Relaxed point defects in HgCd5S12Li12 (Cmm2)

Each is one defect in a periodic cell, named by the atoms that it adds and removes. Nearby atoms may have rearranged, and its site needn't be the most stable one. Unless it was free, the lattice is the bulk crystal's, which may come from another functional.

One Cd vacancy (Cd19Hg4Li48S48, charge -1, atomic moments summing to 0.7 μB), relaxed in r2SCAN+rVV10:
119
Lattice="8.0756 -8.1269 0 -8.0756 -8.1269 0 0 0 -17.5679" pbc="T T T"
Hg 3.868 -12.174 -17.519
Hg -7.908 -8.142 -17.519
S -1.982 -12.189 -16.12
S 2.053 -8.18 -16.086
S -2.054 -8.128 -16.12
S 6.055 -8.131 -16.14
S -2.016 -4.058 -16.142
S 1.984 -4.01 -16.087
S 1.967 -12.433 -15.959
S -6.005 -7.888 -15.96
Cd -1.942 -14.238 -14.602
Cd 2.022 -10.288 -14.627
Cd -2.019 -10.159 -14.615
Cd -6.06 -10.031 -14.625
Cd -2.097 -6.078 -14.602
Cd 2.018 -6.095 -14.611
Cd -2.019 -2.032 -14.632
S -0.088 -14.221 -12.982
S -4.038 -10.165 -13.031
S 0.001 -10.153 -13.032
S 4.041 -10.157 -13.035
S -3.95 -6.099 -12.981
S 0.01 -6.096 -13.045
S 4.028 -6.095 -13.045
S -0.003 -2.034 -13.035
Li -0.024 -12.21 -11.872
Li -4.012 -8.109 -11.871
Li -0.009 -8.115 -11.858
Li 4.047 -8.117 -11.863
Li 8.05 -8.105 -11.873
Li -6.056 -6.097 -11.862
Li -4.012 -4.086 -11.875
Li -0.008 -4.074 -11.862
Li 4.047 -4.076 -11.859
Li -1.971 -14.224 -11.5
Li -2.018 -10.16 -11.498
Li 2.022 -10.18 -11.505
Li -6.059 -10.139 -11.505
Li -2.067 -6.097 -11.501
Li 2.019 -6.096 -11.531
Li -2.019 -2.033 -11.504
S 2.02 -12.244 -10.364
S -6.058 -8.075 -10.363
S -2.037 -12.179 -10.297
S -2 -8.14 -10.296
S 2.019 -8.134 -10.325
S 6.038 -8.142 -10.298
S -2 -4.052 -10.299
S 2.019 -4.058 -10.325
Cd 0.025 -12.203 -8.777
Cd 4.017 -12.201 -8.777
Cd -8.053 -8.117 -8.777
Cd -4.062 -8.115 -8.777
Cd 0.011 -8.134 -8.742
Cd 4.029 -8.134 -8.744
Cd 0.01 -4.057 -8.744
Cd 4.029 -4.057 -8.742
S -0.002 -14.223 -7.161
S 0.007 -10.172 -7.162
S 4.03 -10.171 -7.162
S -4.046 -10.146 -7.162
S -4.037 -6.095 -7.162
S 0.008 -6.096 -7.155
S 4.028 -6.095 -7.155
S 0.007 -2.02 -7.162
Li -2.019 -10.159 -5.877
Li 2.019 -10.17 -5.865
Li -6.057 -10.148 -5.865
Li -6.057 -6.096 -5.868
Li -2.015 -6.096 -5.872
Li 2.018 -6.096 -5.863
Li 6.051 -6.095 -5.871
Li -2.019 -2.032 -5.878
Li -0.001 -12.194 -5.759
Li -4.037 -8.123 -5.759
Li 4.033 -8.133 -5.76
Li 0.003 -4.057 -5.76
Li -4.041 -12.184 -5.749
Li 0.003 -8.134 -5.749
Li 8.074 -8.123 -5.75
Li -4.037 -4.068 -5.75
S -2.028 -12.187 -4.398
S 2.022 -12.194 -4.398
S -6.06 -8.124 -4.399
S -2.01 -8.131 -4.399
S 2.016 -8.132 -4.399
S 6.052 -8.129 -4.401
S -2.014 -4.062 -4.401
S 2.021 -4.059 -4.399
Li 4.032 -8.132 -3.052
Li 0.006 -4.059 -3.051
Li -0.007 -16.242 -2.995
Li -4.043 -12.181 -3.002
Li -0.003 -12.209 -3.043
Li -4.035 -8.109 -3.043
Li 0.005 -8.136 -3.002
Li -4.031 -4.075 -2.995
Li -2.019 -10.158 -2.914
Li 2.02 -10.169 -2.928
Li -6.058 -10.148 -2.928
Li -6.056 -6.095 -2.914
Li -2.01 -6.095 -2.921
Li 2.019 -6.095 -2.935
Li 6.049 -6.095 -2.92
Li -2.019 -2.032 -2.924
S -0.012 -14.215 -1.652
S -4.024 -6.102 -1.652
S 0.01 -10.193 -1.637
S 4.036 -10.159 -1.645
S -4.048 -10.124 -1.636
S 0.015 -6.083 -1.648
S 4.023 -6.108 -1.648
S 0.002 -2.031 -1.644
Cd 4.053 -8.131 -0.064
Cd -0.015 -4.06 -0.064
Hg -4.028 -12.18 -0.01
Cd 0.082 -12.222 -0.024
Cd -4.116 -8.094 -0.024
Hg -0.01 -8.139 -0.01

One interstitial S atom (Cd20Hg4Li48S49, charge -2), loosely relaxed in r2SCAN+rVV10:
121
Lattice="8.0756 -8.1269 0 -8.0756 -8.1269 0 0 0 -17.5679" pbc="T T T"
S -1.996 -12.182 -16.321
S 2.053 -8.127 -16.269
S -1.994 -4.075 -16.322
S -6.037 -8.125 -16.111
S -2.103 -8.127 -16.13
S 6.058 -8.126 -16.108
S 1.963 -12.119 -16.03
S 1.963 -4.141 -16.036
Cd -1.81 -14.106 -14.711
Cd -2.216 -10.255 -14.709
Cd -2.217 -5.999 -14.71
Cd -1.806 -2.148 -14.712
Cd 2.022 -14.203 -14.604
Cd 2.02 -2.052 -14.603
Cd 2.023 -10.039 -14.438
Cd 2.024 -6.217 -14.437
S 4.342 -10.459 -13.177
S -0.294 -10.441 -13.173
S -0.295 -5.813 -13.174
S 4.344 -5.795 -13.177
S 0.068 -14.264 -12.995
S -4.102 -10.115 -12.995
S -4.102 -6.138 -12.996
S 0.07 -1.99 -12.994
S 2.04 -8.127 -12.749
Li -0.209 -8.127 -12.572
Li 4.288 -8.127 -12.631
Li -0.005 -12.236 -11.816
Li -4.022 -12.136 -11.812
Li -8.049 -8.127 -11.812
Li -4.066 -8.126 -11.811
Li -4.023 -4.118 -11.812
Li -0.004 -4.019 -11.816
Li -2.036 -14.187 -11.51
Li 2.02 -14.205 -11.47
Li -1.999 -10.189 -11.512
Li -1.999 -6.065 -11.513
Li -2.035 -2.068 -11.51
Li 2.021 -2.048 -11.469
Li 2.046 -9.836 -11.173
Li 2.053 -6.416 -11.175
S 6.092 -8.127 -10.354
S 2.025 -12.118 -10.317
S -6.06 -8.126 -10.28
S -2.06 -8.127 -10.349
S 2.026 -4.135 -10.317
S -2.014 -12.188 -10.243
S -2.014 -4.067 -10.243
S 2.008 -8.126 -9.573
Cd 0.021 -12.152 -8.716
Cd 4.03 -12.156 -8.712
Cd -4.029 -8.127 -8.74
Cd 4.244 -8.128 -8.651
Cd 8.057 -8.128 -8.742
Cd 0.022 -4.103 -8.717
Cd 4.029 -4.099 -8.712
Cd -0.224 -8.128 -8.64
S 0.004 -14.221 -7.146
S -4.043 -10.159 -7.144
S -0.079 -10.199 -7.061
S 4.114 -10.198 -7.065
S -4.043 -6.096 -7.143
S -0.08 -6.056 -7.061
S 4.114 -6.057 -7.065
S 0.004 -2.034 -7.146
Li 2.018 -14.217 -5.878
Li 2.018 -10.152 -5.921
Li 2.018 -6.103 -5.921
Li 2.018 -2.038 -5.878
Li -1.983 -14.206 -5.806
Li -2.058 -10.177 -5.801
Li -8.072 -8.128 -5.759
Li -4.042 -8.128 -5.764
Li -2.058 -6.078 -5.8
Li -1.983 -2.049 -5.806
Li -4.021 -12.19 -5.722
Li -0.021 -12.195 -5.732
Li -0.015 -8.128 -5.731
Li 4.052 -8.127 -5.746
Li -4.021 -4.065 -5.722
Li -0.021 -4.06 -5.733
S -2.023 -12.192 -4.354
S 2.021 -12.197 -4.41
S -6.061 -8.128 -4.416
S -2.038 -8.128 -4.378
S 2.018 -8.127 -4.433
S 6.082 -8.128 -4.379
S -2.023 -4.063 -4.354
S 2.022 -4.058 -4.41
Li 0.008 -12.18 -3.062
Li -4.059 -8.128 -3.059
Li 4.03 -8.127 -3.08
Li 0.008 -4.076 -3.062
Li 4.03 -12.186 -3.008
Li 2.021 -10.146 -2.989
Li -8.053 -8.128 -3.015
Li 0.009 -8.127 -3.026
Li -6.054 -6.094 -2.973
Li 2.021 -6.109 -2.989
Li 4.03 -4.07 -3.008
Li 2.022 -2.035 -2.973
Li -2.003 -14.217 -2.913
Li -2.032 -10.163 -2.908
Li -2.031 -6.092 -2.907
Li -2.003 -2.038 -2.913
S 0.034 -14.204 -1.672
S -4.068 -10.155 -1.67
S 0.013 -10.159 -1.716
S 4.033 -10.131 -1.712
S -4.068 -6.101 -1.67
S 0.014 -6.096 -1.715
S 4.033 -6.124 -1.711
S 0.034 -2.052 -1.673
Cd 0.092 -12.144 -0.117
Cd -4.064 -8.128 -0.106
Cd 4.073 -8.128 -0.095
Cd 0.092 -4.112 -0.118
Hg 3.906 -12.127 -0.035
Hg -0.029 -8.128 -0.007
Hg 8.067 -8.129 -0.045
Hg 3.907 -4.128 -0.036

One interstitial S atom (Cd20Hg4Li48S49, charge -1, atomic moments summing to 0.6 μB), loosely relaxed in r2SCAN+rVV10:
121
Lattice="8.0756 -8.1269 0 -8.0756 -8.1269 0 0 0 -17.5679" pbc="T T T"
Hg 0.017 -8.128 -17.544
S -2.002 -12.179 -16.313
S -2.003 -4.061 -16.313
S -6.024 -8.135 -16.122
S -2.09 -8.135 -16.133
S 2.062 -8.137 -16.074
S 6.05 -8.135 -16.114
S 1.968 -12.097 -16.034
S 1.969 -4.142 -16.034
Cd -1.847 -14.123 -14.727
Cd -2.188 -10.248 -14.729
Cd -2.188 -6.007 -14.729
Cd -1.845 -2.132 -14.727
Cd 2.022 -14.203 -14.64
Cd 2.022 -2.053 -14.64
Cd 2.021 -10.074 -14.377
Cd 2.02 -6.18 -14.379
S -0.243 -10.392 -13.173
S 4.282 -10.4 -13.174
S -0.243 -5.863 -13.169
S 4.282 -5.855 -13.169
S 0.05 -14.254 -13.023
S -4.087 -10.127 -13.03
S -4.086 -6.127 -13.026
S 0.051 -2.002 -13.026
Li -0.259 -8.128 -12.418
Li 4.308 -8.128 -12.443
S 2.025 -8.128 -12.317
Li -8.047 -8.128 -11.854
Li -4.066 -8.128 -11.856
Li 0 -12.237 -11.836
Li -4.031 -12.136 -11.836
Li -4.032 -4.116 -11.836
Li 0.001 -4.017 -11.836
Li -2.017 -14.184 -11.536
Li -2.02 -10.196 -11.54
Li -6.055 -10.146 -11.527
Li -6.055 -6.11 -11.525
Li -2.02 -6.059 -11.537
Li -2.017 -2.071 -11.539
Li 2.044 -10.055 -11.12
Li 2.05 -6.199 -11.122
S -2.058 -8.128 -10.392
S 6.093 -8.129 -10.395
S -2.019 -12.189 -10.281
S 2.022 -12.222 -10.294
S -6.056 -8.128 -10.313
S -2.019 -4.064 -10.281
S 2.022 -4.032 -10.295
S 2.019 -8.127 -9.678
Cd -8.071 -8.128 -8.762
Cd -4.045 -8.127 -8.763
Cd -4.028 -12.196 -8.72
Cd -0.008 -12.184 -8.723
Cd -0.263 -8.127 -8.661
Cd 4.299 -8.127 -8.662
Cd -4.027 -4.06 -8.72
Cd -0.007 -4.071 -8.724
S -0.008 -14.233 -7.157
S -4.029 -10.148 -7.155
S -4.029 -6.107 -7.154
S -0.008 -2.022 -7.157
S -0.055 -10.184 -7.11
S 4.093 -10.184 -7.111
S -0.056 -6.071 -7.109
S 4.093 -6.071 -7.11
Li 2.019 -10.154 -5.91
Li -6.057 -6.096 -5.889
Li 2.019 -6.101 -5.91
Li 2.019 -2.032 -5.89
Li -1.998 -14.213 -5.815
Li -2.039 -10.168 -5.813
Li -4.033 -8.128 -5.763
Li 8.072 -8.128 -5.757
Li -2.039 -6.087 -5.813
Li -1.998 -2.042 -5.816
Li -4.02 -12.187 -5.732
Li -0.017 -12.196 -5.742
Li -0.007 -8.127 -5.733
Li 4.047 -8.128 -5.743
Li -4.02 -4.068 -5.732
Li -0.017 -4.059 -5.742
S -2.021 -12.191 -4.367
S 2.023 -12.189 -4.422
S -6.059 -8.128 -4.428
S -2.025 -8.128 -4.385
S 2.019 -8.128 -4.435
S 6.07 -8.128 -4.385
S -2.021 -4.064 -4.367
S 2.023 -4.065 -4.422
Li 0.012 -12.175 -3.061
Li -4.055 -8.128 -3.066
Li 4.028 -8.128 -3.065
Li 0.012 -4.079 -3.061
Li 4.031 -12.18 -3.007
Li -6.052 -10.161 -2.978
Li 2.024 -10.143 -2.979
Li -8.055 -8.128 -3.023
Li 0.013 -8.128 -3.019
Li -6.052 -6.094 -2.979
Li 2.023 -6.112 -2.98
Li 4.031 -4.075 -3.007
Li -2.012 -14.222 -2.905
Li -2.02 -10.159 -2.901
Li -2.02 -6.096 -2.902
Li -2.013 -2.033 -2.904
S 0.032 -14.2 -1.682
S -4.062 -10.156 -1.674
S 0.027 -10.145 -1.682
S 4.021 -10.12 -1.678
S -4.062 -6.099 -1.677
S 0.027 -6.11 -1.685
S 4.021 -6.135 -1.68
S 0.032 -2.055 -1.679
Cd 0.089 -12.158 -0.114
Cd -4.053 -8.128 -0.114
Hg 8.069 -8.128 -0.06
Cd 0.091 -4.096 -0.114
Hg 3.903 -12.152 -0.04
Cd 4.031 -8.128 -0.049
Hg 3.902 -4.103 -0.039

One interstitial Hg atom (Cd20Hg5Li48S48, charge +2), relaxed in r2SCAN+rVV10:
121
Lattice="8.0756 -8.1269 0 -8.0756 -8.1269 0 0 0 -17.5679" pbc="T T T"
S -5.985 -8.106 -16.109
S -1.996 -8.128 -16.102
S 2.047 -8.104 -16.1
S 6.03 -8.111 -16.105
S -2.143 -12.177 -16.007
S 2.052 -4.046 -16
S 1.664 -12.211 -15.926
S -1.741 -4.022 -15.899
Cd -6.023 -10.119 -14.526
Cd -2.001 -10.127 -14.532
Cd 2.09 -10.062 -14.535
Cd -2.084 -6.196 -14.517
Cd 2.012 -6.107 -14.527
Cd 6.035 -6.096 -14.527
Cd 6.148 -10.013 -14.431
Cd -6.136 -6.201 -14.435
S 4.071 -10.152 -12.994
S -4.014 -10.114 -12.978
S 0.041 -10.147 -13.027
S -4.069 -6.071 -12.988
S -0.031 -6.078 -13.021
S 4.023 -6.106 -12.977
S -0.058 -14.237 -12.935
S 0.069 -1.982 -12.935
Li -4.034 -12.173 -11.831
Li -0.003 -12.17 -11.816
Li 4.045 -12.174 -11.798
Li -4.035 -8.096 -11.782
Li 0.007 -8.113 -11.827
Li 4.041 -8.125 -11.784
Li 0.014 -4.05 -11.816
Li 0.005 -16.236 -11.728
Li 2.003 -14.2 -11.391
Li -6.02 -10.131 -11.404
Li -2.015 -10.137 -11.447
Li 2.015 -10.14 -11.444
Li -2.003 -6.081 -11.436
Li 2.024 -6.084 -11.441
Li 6.031 -6.088 -11.406
Li -1.992 -2.021 -11.392
S -2.018 -12.163 -10.307
S 2.021 -12.158 -10.302
S -6.043 -8.101 -10.27
S -2.004 -8.11 -10.308
S 2.013 -8.114 -10.307
S 6.05 -8.119 -10.273
S -2.012 -4.06 -10.3
S 2.026 -4.055 -10.306
Cd 0.004 -16.236 -8.712
Cd -4.033 -12.174 -8.732
Cd -0.004 -12.163 -8.735
Cd 4.042 -12.169 -8.734
Cd -4.008 -8.119 -8.725
Cd 0.005 -8.111 -8.726
Cd 4.019 -8.104 -8.723
Cd 0.013 -4.058 -8.732
S -0.004 -14.195 -7.16
S -4.028 -10.145 -7.15
S 4.039 -10.142 -7.154
S -4.031 -6.077 -7.16
S 0.003 -2.025 -7.159
S 0.004 -10.138 -7.147
S 0.003 -6.084 -7.146
S 4.033 -6.076 -7.148
Li -2.017 -14.192 -5.893
Li 2.017 -14.213 -5.928
Li -6.056 -10.154 -5.899
Li -2.013 -10.142 -5.883
Li 2.026 -10.139 -5.899
Li 6.062 -10.135 -5.913
Li -2.021 -6.079 -5.902
Li 2.019 -6.076 -5.878
Li -0.004 -16.237 -5.772
Li -4.035 -12.172 -5.767
Li 0.005 -12.172 -5.774
Li 4.042 -12.174 -5.775
Li -4.041 -8.107 -5.783
Li 0.002 -8.11 -5.751
Li 4.042 -8.113 -5.776
Li 0 -4.047 -5.772
S -2.001 -12.17 -4.399
S 2.035 -12.186 -4.396
S -6.082 -8.135 -4.417
S -2.028 -8.097 -4.381
S 2.026 -8.12 -4.375
S 6.077 -8.085 -4.405
S -2.029 -4.032 -4.391
S 2.01 -4.049 -4.398
Li -4.031 -12.171 -3.09
Li 0.02 -12.178 -3.08
Li 4.04 -12.174 -3.055
Li 6.047 -10.096 -3.052
Li -4.084 -8.224 -3.128
Li 4.074 -7.985 -3.12
Li -6.05 -6.125 -3.078
Li -0.007 -4.042 -3.079
Li 0 -16.239 -3.021
Li -1.951 -14.177 -2.966
Li 1.931 -10.16 -3.027
Li -2.013 -10.149 -2.973
Li -0.005 -8.108 -3.026
Li -1.933 -6.057 -3.031
Li 2.016 -6.066 -2.964
Li 1.957 -2.04 -2.966
S -4.069 -10.18 -1.709
S -0.015 -10.158 -1.651
S 3.952 -10.009 -1.723
S -3.966 -6.212 -1.729
S 4.078 -6.03 -1.704
S 0.089 -14.17 -1.605
S 0.01 -6.061 -1.648
S -0.079 -2.05 -1.616
Hg 2.882 -13.257 -0.057
Cd -0.32 -12.112 -0.087
Hg 0.034 -8.11 -0.055
Cd 0.21 -4.1 -0.073
Hg 3.975 -4.034 -0.053
Hg 5.096 -11.124 -0.015
Cd -3.954 -8.343 -0.044
Hg -8.054 -8.132 -0.007
Cd 4.011 -7.868 -0.04

One interstitial Hg atom (Cd20Hg5Li48S48, charge +1, atomic moments summing to 0.7 μB), loosely relaxed in r2SCAN+rVV10:
121
Lattice="8.0756 -8.1269 0 -8.0756 -8.1269 0 0 0 -17.5679" pbc="T T T"
Hg -3.135 -3.161 -17.53
S -5.983 -8.137 -16.11
S -2.045 -8.114 -16.095
S 2.071 -8.115 -16.098
S 6.009 -8.078 -16.105
S -2.156 -12.167 -16.016
S 2.072 -4.049 -16.015
S 1.486 -12.237 -15.773
S -1.593 -3.985 -15.819
Cd -2.023 -14.198 -14.532
Cd -6.038 -10.14 -14.535
Cd -2.008 -10.124 -14.536
Cd 2.045 -10.091 -14.542
Cd -2.05 -6.142 -14.541
Cd 2.015 -6.104 -14.536
Cd 6.134 -9.984 -14.442
Cd -6.131 -6.228 -14.439
S -4.028 -10.119 -12.974
S 0.006 -10.121 -12.98
S 4.054 -10.138 -12.998
S -4.053 -6.081 -12.993
S -0.009 -6.09 -12.99
S 4.03 -6.099 -12.975
S -0.06 -14.255 -12.91
S 0.062 -1.973 -12.921
Li -4.035 -12.173 -11.833
Li -0.01 -12.172 -11.83
Li 4.039 -12.172 -11.824
Li -4.034 -8.1 -11.788
Li 0.001 -8.104 -11.793
Li 4.036 -8.12 -11.79
Li 0.014 -4.048 -11.826
Li 0.001 -16.242 -11.712
Li 2.012 -10.134 -11.451
Li -2.01 -6.083 -11.451
Li 2.007 -14.202 -11.409
Li -6.026 -10.129 -11.415
Li -2.017 -10.132 -11.447
Li 2.023 -6.084 -11.45
Li 6.032 -6.093 -11.411
Li -2.007 -2.02 -11.413
S -2.023 -12.166 -10.302
S 2.025 -12.159 -10.307
S -6.042 -8.1 -10.264
S -2.013 -8.105 -10.291
S 2.016 -8.111 -10.292
S 6.044 -8.125 -10.264
S -2.022 -4.059 -10.306
S 2.025 -4.053 -10.303
Cd 0.001 -16.238 -8.711
Cd -4.037 -12.176 -8.733
Cd -0.001 -12.164 -8.741
Cd 4.039 -12.171 -8.731
Cd -4.017 -8.113 -8.714
Cd 0.003 -8.113 -8.72
Cd 4.018 -8.109 -8.713
Cd 0.004 -4.059 -8.741
S 0.008 -14.191 -7.168
S -4.028 -10.151 -7.153
S 0.015 -10.147 -7.155
S -4.029 -6.072 -7.152
S 0 -6.078 -7.155
S 4.037 -6.072 -7.151
S -0.003 -2.031 -7.168
S 4.037 -10.148 -7.149
Li -2.006 -14.188 -5.896
Li 2.022 -14.212 -5.911
Li -2.004 -10.15 -5.887
Li 2.027 -10.141 -5.88
Li 6.062 -10.137 -5.904
Li -2.016 -6.083 -5.889
Li 2.017 -6.072 -5.882
Li 2.015 -2.034 -5.902
Li 0.002 -16.238 -5.785
Li -4.031 -12.174 -5.757
Li 0.018 -12.174 -5.764
Li -4.035 -8.111 -5.79
Li 0.009 -8.113 -5.764
Li 4.046 -8.11 -5.784
Li -0.004 -4.049 -5.766
Li 4.044 -12.174 -5.742
S -6.084 -8.152 -4.45
S -1.994 -12.172 -4.402
S 2.042 -12.182 -4.385
S -2.005 -8.128 -4.421
S 2.021 -8.099 -4.408
S 6.093 -8.069 -4.439
S 2.011 -4.051 -4.405
S -2.025 -4.04 -4.389
Li -4.068 -8.264 -3.171
Li 4.081 -7.957 -3.157
Li -4.029 -12.173 -3.073
Li 0.036 -12.171 -3.067
Li 6.075 -10.078 -3.053
Li -6.047 -6.148 -3.069
Li -0.014 -4.046 -3.073
Li 0.009 -16.233 -3.032
Li -1.955 -14.175 -2.953
Li -1.997 -10.155 -2.96
Li 1.997 -10.125 -2.995
Li 0.004 -8.111 -3.033
Li -1.97 -6.099 -3.018
Li 2.013 -6.064 -2.955
Li -4.025 -4.055 -2.979
Li 1.977 -2.042 -2.961
S 4.049 -9.919 -1.796
S -4.006 -6.319 -1.819
S -4.051 -10.185 -1.701
S 0.001 -6.063 -1.652
S 4.069 -6.034 -1.698
S 0.077 -14.173 -1.615
S 0.012 -10.153 -1.648
S -0.042 -2.034 -1.636
Hg 2.89 -13.103 -0.075
Cd -0.292 -12.116 -0.077
Cd -3.978 -8.263 -0.089
Cd 4.015 -7.944 -0.081
Cd 0.207 -4.074 -0.09
Hg 3.988 -4.04 -0.062
Hg -8.068 -8.128 -0.002
Hg 0.01 -8.1 -0.026

S in place of one Li atom (Cd20Hg4Li47S49, charge +1), loosely relaxed in r2SCAN+rVV10:
120
Lattice="8.0756 -8.1269 0 -8.0756 -8.1269 0 0 0 -17.5679" pbc="T T T"
Cd 0.015 -11.862 -17.508
Cd -4.015 -8.374 -17.528
Hg 4.052 -11.677 -17.382
Hg -0.061 -0.43 -17.389
S -2.012 -12.174 -16.104
S -6.03 -8.165 -16.061
S -2.007 -8.152 -16.088
S 5.947 -8.153 -16.068
S 2.051 -8.119 -16.106
S -1.957 -4.051 -16.097
S 1.983 -4.06 -16.112
S 2.001 -12.144 -16.02
Cd -2.003 -14.209 -14.59
Cd -6.055 -6.11 -14.589
Cd -2.037 -6.107 -14.591
Cd 2.017 -6.085 -14.592
Cd -2.018 -10.168 -14.54
Cd 2.011 -10.091 -14.513
Cd 2.025 -2.072 -14.534
Cd -2.025 -2.049 -14.518
S 0.007 -14.219 -13.039
S -4.035 -10.164 -12.998
S 4.034 -10.153 -12.984
S -0.009 -10.147 -12.986
S -4.046 -6.092 -13.038
S -0.005 -6.088 -13.045
S 4.04 -6.088 -13.046
S 0.002 -2.031 -12.998
Li 0.005 -16.245 -11.841
Li 0.008 -12.193 -11.838
Li 4.025 -12.195 -11.835
Li -4.043 -8.121 -11.843
Li -0.007 -8.105 -11.837
Li 4.041 -8.108 -11.839
Li -0.005 -4.07 -11.84
Li 4.042 -4.073 -11.838
Li -2.013 -14.217 -11.509
Li 2.019 -14.22 -11.477
Li -2.027 -6.091 -11.508
Li 2.018 -6.089 -11.508
Li -2.02 -10.154 -11.445
Li 6.055 -10.153 -11.44
Li 2.015 -10.149 -11.433
Li 2.02 -2.037 -11.447
S -2.007 -12.205 -10.341
S 2.016 -12.194 -10.323
S -6.057 -8.122 -10.329
S -2.031 -8.104 -10.339
S 2.017 -8.098 -10.329
S 6.068 -8.102 -10.339
S -2.034 -4.078 -10.342
S 2.019 -4.081 -10.329
Cd 0.004 -16.236 -8.754
Cd -4.041 -8.11 -8.755
Cd -0.014 -8.099 -8.772
Cd 4.048 -8.095 -8.774
Cd -0.015 -4.091 -8.779
Cd 4.051 -4.089 -8.777
Cd -0.004 -12.194 -8.748
Cd -4.039 -4.066 -8.749
S 0.03 -14.216 -7.162
S -3.988 -10.194 -7.223
S -0.029 -10.123 -7.208
S 4.069 -10.12 -7.211
S -4.068 -6.087 -7.164
S -0.02 -6.091 -7.17
S 4.058 -6.09 -7.168
S -0.048 -2.066 -7.222
Li 2.021 -10.088 -5.989
Li 2.02 -2.129 -6.048
Li -1.983 -14.213 -5.907
Li -2.012 -10.163 -5.889
Li 6.051 -10.16 -5.891
Li -4.038 -8.168 -5.852
Li -2.054 -6.089 -5.911
Li 2.019 -6.088 -5.915
Li -4.006 -12.2 -5.773
Li 0.026 -12.138 -5.807
Li 4.016 -12.139 -5.804
Li -0.022 -8.11 -5.779
Li 4.061 -8.111 -5.79
Li -0.032 -4.071 -5.786
Li 0.004 -0.04 -5.843
Li 2.021 -14.217 -5.75
S 2.025 -12.007 -4.551
S -6.053 -8.34 -4.638
S -1.963 -12.208 -4.379
S -2.065 -8.115 -4.392
S 2.019 -8.068 -4.427
S 6.111 -8.115 -4.385
S -2.077 -4.077 -4.379
S 2.018 -4.105 -4.427
Li -4.163 -8.209 -3.152
Li 0.166 -12.222 -3.086
Li 3.872 -12.201 -3.055
Li 2.012 -10.088 -3.081
Li -7.937 -8.222 -3.115
Li -0.015 -8.089 -3.071
Li 4.052 -8.061 -3.115
Li -0.021 -4.11 -3.113
Li 4.06 -4.086 -3.067
Li 2.03 -2.1 -3.06
Li -1.955 -14.223 -3.003
Li -2.004 -10.169 -2.961
Li 6.046 -10.166 -2.962
Li -2.088 -6.102 -3.017
Li 2.015 -6.086 -2.945
S -6.107 -6.427 -2.226
S -4.051 -10.166 -1.703
S 0.034 -10.128 -1.715
S 4.007 -10.095 -1.71
S -0.096 -6.085 -1.673
S 4.121 -6.089 -1.672
S 0.022 -2.072 -1.7
S 0.132 -14.181 -1.261
S -4.247 -6.074 -1.313
Hg 0.03 -8.113 -0.05
Cd 4.006 -8.071 -0.103
Cd 0.018 -4.098 -0.098
Hg 4.011 -4.063 -0.038
